Relaxed surfaces of K2PtI6O18 (R-3)

Miller indices refer to the conventional cell with roughly a = 11.3 Å, c = 11.4 Å. A slab's termination, or an adsorbate's site, needn't be the most stable one. Unless it was free, the lattice is the bulk crystal's, which may come from another functional.

A (10-11) slab (6 I, 2 K, 18 O and 1 Pt atoms), relaxed in r2SCAN with the first 7 atoms held:
27
Lattice="7.5212 0 0 -0.8774 7.4698 0 0 0 21.7928" pbc="T T F"
I 2.103 7.206 8.421
O 3.922 1.241 8.752
O 6.249 6.913 9.246
Pt 4.889 5.497 9.649
O 3.529 4.08 10.051
O 6.733 2.283 10.546
I 0.154 3.788 10.877
O 6.862 3.008 6.3
O 6.092 7.328 6.576
O 1.899 7.295 6.667
I 6.804 4.71 6.863
K 2.882 3.27 7.413
O 0.734 4.808 7.91
I 6.869 0.895 8.026
O 5.554 4.279 8.209
O 3.617 6.062 8.22
O 1.044 1.434 8.288
O 2.091 2.09 11.011
O 6.161 4.932 11.077
O 4.223 6.715 11.089
I 3.786 2.631 11.274
O 1.524 6.186 11.396
K 0.253 0.254 11.886
I 2.978 6.288 12.439
O 0.355 3.697 12.631
O 3.683 3.671 12.723
O 3.798 0.521 12.997

A (10-11) slab with CO added as an adsorbate (1 C, 6 I, 2 K, 19 O and 1 Pt atoms), relaxed in r2SCAN with the first 10 atoms held:
29
Lattice="7.5212 0 0 -0.8774 7.4698 0 0 0 21.7928" pbc="T T F"
O 6.862 3.008 6.298
O 6.092 7.328 6.573
O 1.899 7.295 6.664
I 6.804 4.71 6.86
K 2.882 3.27 7.41
O 0.734 4.808 7.907
I 6.869 0.895 8.023
O 5.554 4.279 8.207
O 3.617 6.062 8.218
O 1.044 1.434 8.286
I 2.112 7.222 8.412
O 3.964 1.238 8.778
O 6.188 6.94 9.294
Pt 4.859 5.476 9.653
O 3.534 4 9.962
O 6.584 2.255 10.423
O 2.034 2.052 10.993
I 0.028 3.676 11.005
O 6.087 4.897 11.133
O 4.105 6.684 11.061
I 3.72 2.618 11.256
O 1.459 6.005 11.683
K 0.206 0.216 11.894
I 3.009 6.27 12.543
O 0.04 3.352 12.745
O 3.54 3.724 12.66
O 3.764 0.535 12.995
C 0.306 1.41 14.807
O 0.411 2.141 15.656

A (10-11) slab with CO added as an adsorbate (1 C, 6 I, 2 K, 19 O and 1 Pt atoms), relaxed in r2SCAN with the first 10 atoms held:
29
Lattice="7.5212 0 0 -0.8774 7.4698 0 0 0 21.7928" pbc="T T F"
O 6.862 3.008 6.298
O 6.092 7.328 6.573
O 1.899 7.295 6.664
I 6.804 4.71 6.86
K 2.882 3.27 7.41
O 0.734 4.808 7.907
I 6.869 0.895 8.023
O 5.554 4.279 8.207
O 3.617 6.062 8.218
O 1.044 1.434 8.286
I 2.112 7.224 8.413
O 3.962 1.241 8.777
O 6.186 6.939 9.295
Pt 4.855 5.475 9.653
O 3.526 4.003 9.968
O 6.59 2.261 10.413
O 2.033 2.046 11
I 0.024 3.678 11.017
O 6.078 4.894 11.14
O 4.091 6.68 11.054
I 3.718 2.619 11.261
O 1.447 6.025 11.718
K 0.184 0.226 11.909
I 3.012 6.275 12.552
O 3.526 3.72 12.666
O 0.027 3.333 12.751
O 3.806 0.543 13.002
C 1.245 1.41 14.597
O 1.691 2.134 15.333

A (10-11) slab with H2O added as an adsorbate (2 H, 6 I, 2 K, 19 O and 1 Pt atoms), relaxed in r2SCAN with the first 10 atoms held:
30
Lattice="7.5212 0 0 -0.8774 7.4698 0 0 0 21.7928" pbc="T T F"
O 6.862 3.008 6.298
O 6.092 7.328 6.573
O 1.899 7.295 6.664
I 6.804 4.71 6.86
K 2.882 3.27 7.41
O 0.734 4.808 7.907
I 6.869 0.895 8.023
O 5.554 4.279 8.207
O 3.617 6.062 8.218
O 1.044 1.434 8.286
I 2.11 7.217 8.411
O 3.961 1.236 8.778
O 6.199 6.943 9.288
Pt 4.869 5.484 9.656
O 3.551 4.004 9.975
O 6.61 2.216 10.553
I 0.068 3.686 10.929
O 1.997 2.097 10.959
O 6.124 4.89 11.106
O 4.181 6.693 11.1
I 3.711 2.592 11.244
O 1.526 6.008 11.285
K 0.286 0.152 11.933
I 2.892 6.264 12.423
O 0.191 3.532 12.706
O 3.572 3.658 12.676
O 3.59 0.523 12.881
H 0.494 4.904 13.543
O 0.742 5.781 13.956
H 0.837 5.614 14.898

A (10-11) slab (6 I, 2 K, 18 O and 1 Pt atoms), relaxed in r2SCAN with the first 10 atoms held:
27
Lattice="7.5212 0 0 -0.8774 7.4698 0 0 0 21.7928" pbc="T T F"
O 6.862 3.008 6.298
O 6.092 7.328 6.573
O 1.899 7.295 6.664
I 6.804 4.71 6.86
K 2.882 3.27 7.41
O 0.734 4.808 7.907
I 6.869 0.895 8.023
O 5.554 4.279 8.207
O 3.617 6.062 8.218
O 1.044 1.434 8.286
I 2.112 7.224 8.412
O 3.963 1.24 8.776
O 6.185 6.941 9.299
Pt 4.854 5.475 9.654
O 3.529 4 9.962
O 6.583 2.262 10.391
O 2.034 2.047 10.988
I 0.017 3.671 11.017
O 6.075 4.894 11.144
O 4.082 6.68 11.052
I 3.717 2.62 11.259
O 1.438 6.005 11.732
K 0.203 0.248 11.892
I 3.008 6.27 12.555
O 0.01 3.291 12.742
O 3.524 3.728 12.658
O 3.774 0.537 12.998
